Relaxed structures from a DFT study of Pb on Pt's site at the intrinsic stacking fault on (111) in Pt (Fm-3m)

They can include metastable forms and reference structures, such as a clean host or a free molecule. Learned potentials proposed many of the starting structures, and made any amorphous part.

A guest at one site (PbPt131), relaxed in r2SCAN:
132
Lattice="8.3613 -4.8274 0 0 9.6548 0 0 0 25.1164" pbc="T T T"
Pt 5.574 -3.218 2.229
Pt 1.394 -0.804 2.231
Pt 4.18 -0.804 2.231
Pt 6.968 -0.805 2.229
Pt 0 1.609 2.231
Pt 2.787 1.609 2.231
Pt 5.574 1.609 2.229
Pt 1.394 4.022 2.231
Pt 4.181 4.023 2.229
Pt 6.969 4.023 2.231
Pt 0 6.437 2.229
Pt 2.787 6.437 2.229
Pt 6.969 -4.019 4.503
Pt 5.563 -1.602 4.496
Pt 8.358 -1.612 4.503
Pt 1.394 0.805 4.507
Pt 4.179 0.809 4.503
Pt 6.968 0.805 4.502
Pt 2.79 3.215 4.503
Pt 5.586 3.225 4.496
Pt 1.394 5.619 4.496
Pt 4.181 5.632 4.502
Pt 0.004 8.045 4.503
Pt 2.783 8.045 4.503
Pt 6.951 -2.404 6.755
Pt 0.001 0.001 6.776
Pt 2.786 0.001 6.776
Pt 5.569 0.006 6.774
Pt 8.359 -0.008 6.774
Pt 1.394 2.412 6.776
Pt 4.198 2.424 6.755
Pt 6.976 2.415 6.774
Pt 2.79 4.82 6.774
Pt 5.58 4.834 6.774
Pt 1.394 7.221 6.755
Pt 4.173 7.243 6.774
Pt 5.571 -3.216 9.038
Pt 8.347 -3.21 9.032
Pt 4.179 -0.804 9.046
Pt 6.964 -0.804 9.038
Pt 2.801 1.617 9.032
Pt 5.577 1.612 9.038
Pt 1.394 4.021 9.046
Pt 4.184 4.024 9.038
Pt 6.969 4.024 9.046
Pt 0.001 6.433 9.038
Pt 2.786 6.433 9.038
Pt 1.394 8.834 9.032
Pt 5.577 -1.611 11.347
Pt 6.968 0.805 11.345
Pt 5.572 3.217 11.347
Pt 1.394 5.635 11.347
Pt 4.181 5.632 11.345
Pt 8.341 -1.573 11.355
Pb 1.394 0.805 11.408
Pt 4.222 0.804 11.355
Pt 8.34 3.182 11.355
Pt 2.808 3.254 11.355
Pt 6.926 5.632 11.355
Pt 2.808 8.01 11.355
Pt 5.552 -3.202 13.693
Pt 8.315 -3.192 13.735
Pt 4.159 -0.792 13.69
Pt 6.943 -0.794 13.693
Pt 2.833 1.636 13.735
Pt 5.596 1.625 13.693
Pt 1.394 3.998 13.69
Pt 4.205 4.034 13.693
Pt 6.989 4.035 13.69
Pt 0.003 6.41 13.693
Pt 2.784 6.41 13.693
Pt 1.394 8.797 13.735
Pt 2.798 -1.61 16.009
Pt 5.582 -1.614 15.994
Pt 1.394 0.805 16.004
Pt 4.186 0.795 16.009
Pt 6.968 0.805 15.996
Pt 0.005 3.228 16.009
Pt 2.782 3.228 16.009
Pt 5.566 3.214 15.994
Pt 8.35 3.218 16.009
Pt 1.394 5.641 15.994
Pt 4.181 5.632 15.996
Pt 6.962 5.623 16.009
Pt 4.187 -2.415 18.263
Pt 6.972 -2.416 18.266
Pt 0 0 18.27
Pt 2.787 0 18.27
Pt 5.578 -0.005 18.263
Pt 1.394 2.414 18.27
Pt 4.176 2.411 18.266
Pt 6.962 2.413 18.263
Pt 0.002 4.833 18.263
Pt 2.785 4.833 18.263
Pt 5.57 4.823 18.263
Pt 1.394 7.246 18.266
Pt 5.575 -3.22 20.531
Pt 1.394 -0.805 20.535
Pt 4.183 -0.806 20.533
Pt 6.97 -0.805 20.531
Pt 0 1.609 20.535
Pt 2.787 1.609 20.535
Pt 5.573 1.608 20.531
Pt 1.394 4.025 20.533
Pt 4.179 4.023 20.531
Pt 6.966 4.022 20.533
Pt -0.001 6.438 20.531
Pt 2.788 6.438 20.531
Pt 6.968 -4.023 22.805
Pt 2.787 -1.609 22.805
Pt 5.575 -1.61 22.803
Pt 1.394 0.805 22.806
Pt 4.18 0.804 22.805
Pt 6.968 0.805 22.801
Pt 0.001 3.218 22.805
Pt 2.786 3.218 22.805
Pt 5.573 3.218 22.803
Pt 1.394 5.633 22.803
Pt 4.181 5.632 22.801
Pt 0 8.046 22.805
Pt 4.181 -2.414 25.074
Pt 6.968 -2.414 25.076
Pt 0 0 25.078
Pt 2.787 0 25.078
Pt 5.574 0 25.074
Pt 1.394 2.414 25.078
Pt 4.181 2.414 25.076
Pt 6.968 2.413 25.074
Pt 0 4.828 25.074
Pt 2.787 4.828 25.074
Pt 5.574 4.827 25.074
Pt 1.394 7.241 25.076

A guest at one site (PbPt131), relaxed in r2SCAN:
132
Lattice="8.3613 -4.8274 0 0 9.6548 0 0 0 25.1164" pbc="T T T"
Pt 5.574 -3.218 2.225
Pt 1.397 -0.805 2.225
Pt 4.177 -0.805 2.225
Pt 6.958 -0.799 2.218
Pt 0.001 1.613 2.225
Pt 2.787 1.609 2.232
Pt 5.573 1.613 2.225
Pt 1.391 4.02 2.225
Pt 4.183 4.02 2.225
Pt 6.978 4.029 2.218
Pt 0 6.437 2.225
Pt 2.787 6.425 2.218
Pt 6.972 -4.017 4.5
Pt 5.567 -1.608 4.5
Pt 8.343 -1.598 4.483
Pt 1.393 0.805 4.503
Pt 4.181 0.805 4.503
Pt 6.963 0.81 4.5
Pt 2.787 3.218 4.503
Pt 5.593 3.229 4.483
Pt 1.391 5.625 4.5
Pt 4.183 5.625 4.5
Pt 0.007 8.047 4.5
Pt 2.787 8.024 4.483
Pt 4.181 -2.414 6.771
Pt 6.967 -2.414 6.771
Pt 2.787 -0.014 6.759
Pt 5.576 -0.001 6.777
Pt 1.381 2.421 6.759
Pt 4.193 2.421 6.759
Pt 6.969 2.414 6.771
Pt 0 4.828 6.771
Pt 2.787 4.829 6.777
Pt 5.575 4.828 6.771
Pt 8.36 4.826 6.777
Pt 1.393 7.24 6.771
Pt 5.574 -3.218 9.046
Pt 6.973 -0.808 9.047
Pt 6.962 4.02 9.047
Pt 0 6.437 9.046
Pt 2.787 6.443 9.047
Pt 8.33 -3.221 9.054
Pt 4.199 -0.83 9.054
Pb 2.787 1.609 9.119
Pt 5.606 1.606 9.054
Pt 1.38 4.052 9.054
Pt 4.194 4.052 9.054
Pt 1.375 8.824 9.054
Pt 2.787 -1.588 11.363
Pt 5.598 -1.622 11.36
Pt 1.343 0.776 11.413
Pt 4.231 0.776 11.413
Pt 6.991 0.79 11.36
Pt 0.018 3.208 11.363
Pt 5.556 3.208 11.363
Pt 8.337 3.206 11.36
Pt 2.787 3.276 11.413
Pt 6.945 5.617 11.36
Pt 1.395 5.659 11.36
Pt 4.18 5.659 11.36
Pt 5.574 -3.218 13.696
Pt 8.356 -3.204 13.712
Pt 4.171 -0.817 13.712
Pt 6.949 -0.794 13.696
Pt 2.787 1.609 13.703
Pt 5.58 1.624 13.712
Pt 1.378 4.021 13.712
Pt 4.196 4.021 13.712
Pt 6.986 4.034 13.696
Pt 0 6.437 13.696
Pt 2.787 6.415 13.696
Pt 1.403 8.838 13.712
Pt 6.969 -4.02 15.997
Pt 5.571 -1.609 15.997
Pt 8.354 -1.605 16.002
Pt 1.395 0.805 15.998
Pt 4.179 0.805 15.998
Pt 6.966 0.807 15.997
Pt 2.787 3.217 15.998
Pt 5.582 3.223 16.002
Pt 1.392 5.629 15.997
Pt 4.182 5.629 15.997
Pt 0.003 8.046 15.997
Pt 2.787 8.037 16.002
Pt 4.181 -2.414 18.259
Pt 6.968 -2.414 18.259
Pt 0 0 18.26
Pt 2.787 0 18.26
Pt 5.574 0 18.26
Pt 1.394 2.414 18.26
Pt 4.18 2.414 18.26
Pt 6.968 2.414 18.259
Pt 0 4.827 18.259
Pt 2.787 4.827 18.26
Pt 5.574 4.827 18.259
Pt 1.394 7.241 18.259
Pt 5.574 -3.218 20.524
Pt 1.393 -0.803 20.528
Pt 4.181 -0.803 20.528
Pt 6.969 -0.806 20.525
Pt 0.001 1.608 20.528
Pt 2.787 1.609 20.528
Pt 5.574 1.608 20.528
Pt 1.395 4.023 20.528
Pt 4.179 4.023 20.528
Pt 6.966 4.022 20.525
Pt 0 6.437 20.524
Pt 2.787 6.438 20.525
Pt 2.787 -1.609 22.798
Pt 5.575 -1.609 22.797
Pt 1.393 0.804 22.802
Pt 4.181 0.804 22.802
Pt 6.968 0.804 22.797
Pt 0 3.218 22.798
Pt 2.787 3.219 22.802
Pt 5.574 3.218 22.798
Pt 8.36 3.218 22.797
Pt 1.394 5.633 22.797
Pt 4.18 5.633 22.797
Pt 6.967 5.631 22.797
Pt 4.181 -2.413 25.068
Pt 6.968 -2.414 25.068
Pt 0 0 25.07
Pt 2.787 0.001 25.071
Pt 5.574 0 25.07
Pt 1.394 2.413 25.071
Pt 4.18 2.413 25.071
Pt 6.968 2.413 25.068
Pt 0.001 4.828 25.068
Pt 2.787 4.827 25.07
Pt 5.574 4.828 25.068
Pt 1.393 7.241 25.068

A guest at one site (PbPt131), relaxed in r2SCAN:
132
Lattice="8.3613 -4.8274 0 0 9.6548 0 0 0 25.1164" pbc="T T T"
Pt 5.553 -3.206 2.206
Pt 1.394 -0.805 2.219
Pt 4.176 -0.798 2.225
Pt 6.964 -0.812 2.225
Pt 0 1.61 2.219
Pt 2.809 1.622 2.206
Pt 5.583 1.61 2.225
Pt 1.397 4.015 2.225
Pt 4.186 4.03 2.225
Pt 6.967 4.023 2.219
Pt 0 6.412 2.206
Pt 2.778 6.437 2.225
Pt 6.948 -4.011 4.474
Pt 2.788 -1.61 4.506
Pt 5.57 -1.606 4.504
Pt 1.413 0.816 4.474
Pt 4.186 0.806 4.504
Pt 6.967 0.799 4.504
Pt 0 3.219 4.506
Pt 2.791 3.222 4.504
Pt 5.573 3.218 4.506
Pt 1.395 5.627 4.504
Pt 4.176 5.634 4.504
Pt 0 8.023 4.474
Pt 4.18 -2.413 6.789
Pt 6.952 -2.388 6.789
Pb 0 0 6.789
Pt 2.817 0 6.789
Pt 5.574 0 6.789
Pt 1.409 2.44 6.789
Pt 4.181 2.414 6.789
Pt 6.953 2.387 6.789
Pt 0 4.827 6.789
Pt 2.787 4.827 6.789
Pt 5.544 4.828 6.789
Pt 1.408 7.215 6.789
Pt 5.572 -3.217 9.065
Pt 1.414 -0.816 9.097
Pt 4.186 -0.806 9.069
Pt 6.967 -0.8 9.069
Pt 0 1.632 9.097
Pt 2.789 1.61 9.065
Pt 5.57 1.606 9.069
Pt 1.395 4.028 9.069
Pt 4.176 4.021 9.069
Pt 6.948 4.011 9.097
Pt 0 6.434 9.065
Pt 2.791 6.433 9.069
Pt 6.97 -4.024 11.37
Pt 2.819 -1.628 11.389
Pt 5.591 -1.611 11.37
Pt 1.392 0.803 11.37
Pt 4.17 0.791 11.37
Pt 6.961 0.82 11.37
Pt 2.77 3.216 11.37
Pt 5.542 3.2 11.389
Pt 0 3.255 11.389
Pt 1.4 5.648 11.37
Pt 4.191 5.618 11.37
Pt 0 8.048 11.37
Pt 5.572 -3.217 13.696
Pt 1.393 -0.804 13.693
Pt 4.181 -0.803 13.705
Pt 6.966 -0.805 13.705
Pt 0 1.608 13.693
Pt 2.789 1.61 13.696
Pt 5.575 1.608 13.705
Pt 1.395 4.023 13.705
Pt 4.18 4.024 13.705
Pt 6.969 4.023 13.693
Pt 0 6.434 13.696
Pt 2.786 6.435 13.705
Pt 6.967 -4.022 15.989
Pt 2.784 -1.607 15.994
Pt 5.572 -1.609 15.994
Pt 1.394 0.805 15.989
Pt 4.182 0.806 15.994
Pt 6.969 0.803 15.994
Pt 0 3.214 15.994
Pt 2.789 3.218 15.994
Pt 5.578 3.22 15.994
Pt 1.393 5.63 15.994
Pt 4.18 5.634 15.994
Pt 0 8.045 15.989
Pt 4.18 -2.414 18.254
Pt 6.968 -2.415 18.254
Pt 0 0 18.25
Pt 2.786 0 18.254
Pt 5.574 0 18.255
Pt 1.393 2.413 18.254
Pt 4.181 2.414 18.254
Pt 6.968 2.414 18.254
Pt 0 4.827 18.254
Pt 2.787 4.827 18.255
Pt 5.575 4.828 18.254
Pt 1.393 7.242 18.254
Pt 5.573 -3.218 20.52
Pt 1.393 -0.804 20.522
Pt 4.18 -0.805 20.52
Pt 6.968 -0.805 20.52
Pt 0 1.609 20.522
Pt 2.788 1.61 20.52
Pt 5.574 1.609 20.52
Pt 1.393 4.023 20.52
Pt 4.181 4.023 20.52
Pt 6.968 4.023 20.522
Pt 0 6.436 20.52
Pt 2.787 6.437 20.52
Pt 6.968 -4.023 22.792
Pt 2.787 -1.609 22.793
Pt 5.574 -1.609 22.792
Pt 1.394 0.805 22.792
Pt 4.181 0.804 22.792
Pt 6.967 0.804 22.792
Pt 0 3.218 22.793
Pt 2.787 3.219 22.792
Pt 5.575 3.219 22.793
Pt 1.394 5.632 22.792
Pt 4.18 5.632 22.792
Pt 0 8.046 22.792
Pt 4.169 -2.407 25.059
Pt 6.964 -2.416 25.064
Pt 0 0 25.066
Pt 2.787 0.004 25.064
Pt 5.574 0 25.067
Pt 1.397 2.411 25.064
Pt 4.192 2.42 25.059
Pt 6.972 2.412 25.064
Pt 0 4.814 25.059
Pt 2.787 4.827 25.067
Pt 5.575 4.832 25.064
Pt 1.39 7.239 25.064

A guest at one site (PbPt131), relaxed in r2SCAN:
132
Lattice="8.3613 -4.8274 0 0 9.6548 0 0 0 25.1164" pbc="T T T"
Pt 5.574 -3.218 2.239
Pt 8.33 -3.218 2.238
Pt 4.197 -0.832 2.238
Pt 6.968 -0.805 2.238
Pb 2.787 1.609 2.239
Pt 5.606 1.609 2.238
Pt 6.968 4.023 2.238
Pt 1.378 4.05 2.238
Pt 4.196 4.05 2.238
Pt 0 6.437 2.239
Pt 2.787 6.437 2.238
Pt 1.378 8.823 2.238
Pt 5.577 -1.612 4.529
Pt 8.36 -1.608 4.527
Pt 6.972 0.803 4.529
Pt 5.576 3.219 4.527
Pt 8.358 3.215 4.529
Pt 1.392 5.636 4.529
Pt 4.182 5.636 4.529
Pt 6.963 5.631 4.529
Pt 2.787 8.044 4.527
Pt 1.374 0.793 4.558
Pt 4.2 0.793 4.558
Pt 2.787 3.241 4.558
Pt 4.184 -2.406 6.803
Pt 6.973 -2.421 6.803
Pt 2.787 -0.001 6.81
Pt 5.595 -0.012 6.822
Pt 1.393 2.414 6.81
Pt 4.181 2.414 6.81
Pt 6.963 2.407 6.803
Pt 0.008 4.827 6.803
Pt 5.566 4.827 6.803
Pt 8.34 4.815 6.822
Pt 2.787 4.852 6.822
Pt 1.39 7.249 6.803
Pt 5.574 -3.218 9.067
Pt 1.389 -0.802 9.071
Pt 4.185 -0.802 9.071
Pt 6.981 -0.812 9.075
Pt 0 1.604 9.071
Pt 2.787 1.609 9.071
Pt 5.574 1.604 9.071
Pt 1.398 4.025 9.071
Pt 4.176 4.025 9.071
Pt 6.955 4.015 9.075
Pt 0 6.437 9.067
Pt 2.787 6.452 9.075
Pt 2.787 -1.609 11.364
Pt 5.575 -1.61 11.363
Pt 1.393 0.804 11.366
Pt 4.181 0.804 11.366
Pt 6.969 0.804 11.363
Pt 0 3.218 11.364
Pt 2.787 3.219 11.366
Pt 5.574 3.218 11.364
Pt 8.36 3.218 11.363
Pt 1.394 5.633 11.363
Pt 4.181 5.633 11.363
Pt 6.967 5.631 11.363
Pt 5.574 -3.218 13.688
Pt 1.395 -0.805 13.688
Pt 4.179 -0.805 13.688
Pt 6.965 -0.803 13.688
Pt 0 1.611 13.688
Pt 2.787 1.609 13.689
Pt 5.574 1.611 13.688
Pt 1.393 4.022 13.688
Pt 4.182 4.022 13.688
Pt 6.97 4.024 13.688
Pt 0 6.437 13.688
Pt 2.787 6.434 13.688
Pt 6.969 -4.022 15.98
Pt 5.573 -1.609 15.98
Pt 8.36 -1.608 15.981
Pt 1.394 0.805 15.983
Pt 4.18 0.805 15.983
Pt 6.967 0.805 15.98
Pt 2.787 3.218 15.983
Pt 5.576 3.219 15.981
Pt 1.393 5.631 15.98
Pt 4.181 5.631 15.98
Pt 0.001 8.046 15.98
Pt 2.787 8.044 15.981
Pt 4.181 -2.414 18.241
Pt 6.967 -2.414 18.241
Pt 0.001 0 18.242
Pt 2.787 0 18.242
Pt 5.574 0 18.242
Pt 1.393 2.414 18.242
Pt 4.181 2.414 18.242
Pt 6.968 2.414 18.241
Pt 0 4.828 18.241
Pt 2.787 4.827 18.242
Pt 5.574 4.828 18.241
Pt 1.393 7.241 18.241
Pt 5.574 -3.218 20.511
Pt 1.397 -0.806 20.509
Pt 4.177 -0.806 20.509
Pt 6.957 -0.798 20.504
Pt 0.001 1.613 20.509
Pt 2.787 1.609 20.512
Pt 5.574 1.613 20.509
Pt 1.391 4.02 20.509
Pt 4.184 4.02 20.509
Pt 6.978 4.029 20.504
Pt 0 6.437 20.511
Pt 2.787 6.424 20.504
Pt 6.972 -4.016 22.787
Pt 5.566 -1.608 22.787
Pt 8.341 -1.598 22.768
Pt 1.393 0.804 22.783
Pt 4.181 0.804 22.783
Pt 6.963 0.811 22.787
Pt 2.787 3.219 22.783
Pt 5.594 3.23 22.768
Pt 1.39 5.625 22.787
Pt 4.184 5.625 22.787
Pt 0.008 8.046 22.787
Pt 2.787 8.023 22.768
Pt 2.787 -0.024 25.037
Pt 1.373 2.426 25.037
Pt 4.201 2.426 25.037
Pt 6.963 -2.412 25.065
Pt 5.575 -0.001 25.067
Pt 8.358 0.004 25.065
Pt 6.973 2.415 25.065
Pt 2.787 4.829 25.067
Pt 5.578 4.831 25.065
Pt 8.36 4.827 25.067
Pt 1.392 7.236 25.065
Pt 4.182 7.236 25.065

A guest at one site (PbPt131), relaxed in r2SCAN:
132
Lattice="8.3613 -4.8274 0 0 9.6548 0 0 0 25.1164" pbc="T T T"
Pt 5.573 -3.217 2.249
Pt 2.789 1.61 2.249
Pt 0 6.435 2.249
Pt 1.414 -0.816 2.281
Pt 4.185 -0.806 2.251
Pt 6.966 -0.8 2.251
Pt 0 1.632 2.281
Pt 5.571 1.606 2.251
Pt 1.395 4.027 2.251
Pt 4.176 4.022 2.251
Pt 6.948 4.011 2.281
Pt 2.79 6.433 2.251
Pt 6.967 -4.022 4.536
Pt 2.807 -1.62 4.549
Pt 5.581 -1.61 4.53
Pt 1.394 0.805 4.536
Pt 4.176 0.799 4.53
Pt 6.965 0.811 4.53
Pt 0 3.241 4.549
Pt 2.78 3.218 4.53
Pt 5.555 3.207 4.549
Pt 1.396 5.639 4.53
Pt 4.185 5.626 4.53
Pt 0 8.045 4.536
Pt 4.192 -2.42 6.808
Pt 6.972 -2.412 6.803
Pt 0 0 6.801
Pt 2.787 -0.004 6.803
Pt 5.574 0 6.801
Pt 1.39 2.415 6.803
Pt 4.169 2.407 6.808
Pt 6.964 2.416 6.803
Pt 0 4.841 6.808
Pt 2.787 4.827 6.801
Pt 5.575 4.823 6.803
Pt 1.397 7.244 6.803
Pt 5.576 -3.219 9.065
Pt 1.394 -0.805 9.065
Pt 4.181 -0.805 9.065
Pt 6.968 -0.804 9.065
Pt 0 1.61 9.065
Pt 2.785 1.608 9.065
Pt 5.573 1.609 9.065
Pt 1.393 4.024 9.065
Pt 4.18 4.022 9.065
Pt 6.967 4.023 9.065
Pt 0 6.439 9.065
Pt 2.788 6.436 9.065
Pt 6.968 -4.023 11.357
Pt 2.789 -1.61 11.359
Pt 5.575 -1.609 11.358
Pt 1.393 0.804 11.357
Pt 4.18 0.804 11.358
Pt 6.967 0.805 11.358
Pt 0 3.22 11.359
Pt 2.786 3.218 11.358
Pt 5.573 3.217 11.359
Pt 1.394 5.633 11.358
Pt 4.181 5.631 11.358
Pt 0 8.046 11.357
Pt 5.573 -3.217 13.681
Pt 1.393 -0.804 13.683
Pt 4.18 -0.804 13.682
Pt 6.967 -0.805 13.682
Pt 0 1.609 13.683
Pt 2.789 1.61 13.681
Pt 5.575 1.609 13.682
Pt 1.394 4.022 13.682
Pt 4.181 4.024 13.682
Pt 6.968 4.023 13.683
Pt 0 6.435 13.681
Pt 2.786 6.436 13.682
Pt 6.967 -4.023 15.975
Pt 2.785 -1.608 15.975
Pt 5.573 -1.609 15.975
Pt 1.394 0.805 15.975
Pt 4.181 0.805 15.975
Pt 6.968 0.804 15.975
Pt 0 3.216 15.975
Pt 2.788 3.219 15.975
Pt 5.576 3.219 15.975
Pt 1.393 5.631 15.975
Pt 4.18 5.633 15.975
Pt 0 8.045 15.975
Pt 4.169 -2.407 18.231
Pt 6.964 -2.416 18.236
Pt 0 0 18.239
Pt 2.787 0.004 18.236
Pt 5.574 0 18.239
Pt 1.397 2.411 18.236
Pt 4.192 2.42 18.231
Pt 6.972 2.412 18.236
Pt 0 4.814 18.231
Pt 2.787 4.827 18.239
Pt 5.575 4.832 18.236
Pt 1.39 7.239 18.236
Pt 5.555 -3.207 20.491
Pt 1.394 -0.805 20.504
Pt 4.176 -0.799 20.51
Pt 6.965 -0.811 20.51
Pt 0 1.61 20.504
Pt 2.807 1.62 20.491
Pt 5.581 1.61 20.51
Pt 1.396 4.016 20.51
Pt 4.185 4.029 20.51
Pt 6.967 4.022 20.504
Pt 0 6.414 20.491
Pt 2.78 6.437 20.51
Pt 6.948 -4.011 22.759
Pt 2.789 -1.61 22.791
Pt 5.571 -1.606 22.789
Pt 1.414 0.816 22.759
Pt 4.185 0.806 22.789
Pt 6.966 0.8 22.789
Pt 0 3.22 22.791
Pt 2.79 3.222 22.789
Pt 5.573 3.217 22.791
Pt 1.395 5.628 22.789
Pt 4.176 5.633 22.789
Pt 0 8.022 22.759
Pt 4.181 -2.414 25.078
Pt 6.952 -2.386 25.078
Pb 0 0 25.078
Pt 2.819 0 25.078
Pt 5.574 0 25.078
Pt 1.409 2.441 25.078
Pt 4.181 2.414 25.078
Pt 6.952 2.386 25.078
Pt 0 4.827 25.078
Pt 2.787 4.827 25.078
Pt 5.543 4.827 25.078
Pt 1.409 7.214 25.078
